Relaxed crystal structures

KSb4F13 (I4/m), relaxed in r2SCAN+D3:
{"group": "I4/m", "cell": {"a": 9.98, "c": 5.589}, "sites": [["K", "2a", 0, 0, 0], ["Sb", "8h", 0.2262, 0.4954, 0], ["F", "2b", 0, 0, 0.5], ["F", "8h", 0.0698, 0.6169, 0], ["F", "16i", 0.1117, 0.204, 0.2523]]}

LaSb3F12 (Cm), relaxed in r2SCAN+D3:
{"group": "Cm", "cell": {"a": 9.067, "b": 12.497, "c": 4.127, "beta": 96.03}, "sites": [["La", "2a", 0, 0, 0], ["Sb", "2a", 0.4871, 0, 0.8493], ["Sb", "4b", 0.2518, 0.2623, 0.3686], ["F", "2a", 0.1375, 0, 0.5249], ["F", "2a", 0.5762, 0, 0.4375], ["F", "4b", 0.1477, 0.3933, 0.9532], ["F", "4b", 0.1748, 0.1442, 0.0244], ["F", "4b", 0.382, 0.2834, 0.0224], ["F", "4b", 0.389, 0.3974, 0.4992], ["F", "4b", 0.4065, 0.1557, 0.5118]]}

YSb3F12 (Cm), relaxed in r2SCAN+D3:
{"group": "Cm", "cell": {"a": 8.931, "b": 12.695, "c": 4.439, "beta": 105.04}, "sites": [["Y", "2a", 0, 0, 0], ["Sb", "2a", 0.5681, 0, 1.1507], ["Sb", "4b", 0.2761, 0.2245, 0.5576], ["F", "2a", 0.0028, 0, 0.4972], ["F", "2a", 0.7277, 0, 0.9114], ["F", "4b", -0.044, 0.4016, 0.8242], ["F", "4b", 0.1976, 0.1101, 0.1772], ["F", "4b", 0.4128, 0.3411, -0.1765], ["F", "4b", 0.2115, 0.3447, 0.2554], ["F", "4b", 0.4477, 0.2206, 0.3695]]}

SbF3 (Cm), relaxed in PBE+D3:
{"group": "Cm", "cell": {"a": 4.972, "b": 21.572, "c": 4.419, "beta": 122.71}, "sites": [["Sb", "2a", 0, 0, 0], ["Sb", "4b", 0.4379, 0.1662, 0.8803], ["F", "2a", 0.6051, 0, 0.5101], ["F", "4b", 0.1787, 0.0618, 0.8161], ["F", "4b", 0.5428, 0.1603, 0.3844], ["F", "4b", 0.7819, 0.1035, 0.0406], ["F", "4b", 0.7946, 0.2261, 0.0439]]}

NaSb4F13 (P1), relaxed in r2SCAN+D3:
{"group": "P1", "cell": {"a": 8.909, "b": 7.801, "c": 6.735, "alpha": 66.78, "beta": 92.61, "gamma": 47.66}, "sites": [["Na", "1a", 0.02, 0.01, 0.45], ["Sb", "1a", 0.8685, 0.5983, 0.6778], ["Sb", "1a", 0.6445, 0.2441, 0.9108], ["Sb", "1a", 0.1805, 0.4105, 0.2943], ["Sb", "1a", 0.3707, 0.7622, 0.1205], ["F", "1a", 0.037, 0.9619, 1.1126], ["F", "1a", 0.8967, 0.8333, 0.5076], ["F", "1a", 0.3527, 0.5162, 0.6246], ["F", "1a", 0.1046, 0.2266, 0.2944], ["F", "1a", 0.6638, 0.4921, 0.1042], ["F", "1a", 0.7446, 0.6974, 0.3591], ["F", "1a", 0.7015, 0.4032, 0.6663], ["F", "1a", 0.2364, 0.3884, 1.0234], ["F", "1a", 0.2361, 0.8343, 0.8224], ["F", "1a", 0.489, 1.0178, 0.5275], ["F", "1a", 0.7784, 0.9482, 0.8599], ["F", "1a", 0.447, 0.4239, 0.2857], ["F", "1a", 0.1674, 0.2668, 0.7072]]}

RbSb4F13 (P1), relaxed in r2SCAN+D3:
{"group": "P1", "cell": {"a": 8.855, "b": 7.666, "c": 7.03, "alpha": 73.31, "beta": 93.98, "gamma": 47.53}, "sites": [["Rb", "1a", 0.02, 0.01, 0.49], ["Sb", "1a", 0.8891, 0.5222, 0.6925], ["Sb", "1a", 0.7446, 0.1024, 0.9812], ["Sb", "1a", 0.2825, 0.3174, 0.3416], ["Sb", "1a", 0.4191, 0.7283, 0.1042], ["F", "1a", 0.127, 0.8544, 0.1596], ["F", "1a", 0.9354, 0.7178, 0.517], ["F", "1a", 0.5017, 0.2614, 0.7396], ["F", "1a", 0.1538, 0.2082, 0.2671], ["F", "1a", 0.7023, 0.4755, 0.0579], ["F", "1a", 0.7456, 0.5765, 0.4282], ["F", "1a", 0.8195, 0.2278, 0.7655], ["F", "1a", 0.4211, 0.2083, 0.1413], ["F", "1a", 0.3235, 0.6722, 0.8942], ["F", "1a", 0.5377, 0.9461, 0.5662], ["F", "1a", 0.9181, 0.7673, 0.9608], ["F", "1a", 0.5445, 0.3974, 0.3298], ["F", "1a", 0.1637, 0.206, 0.678]]}
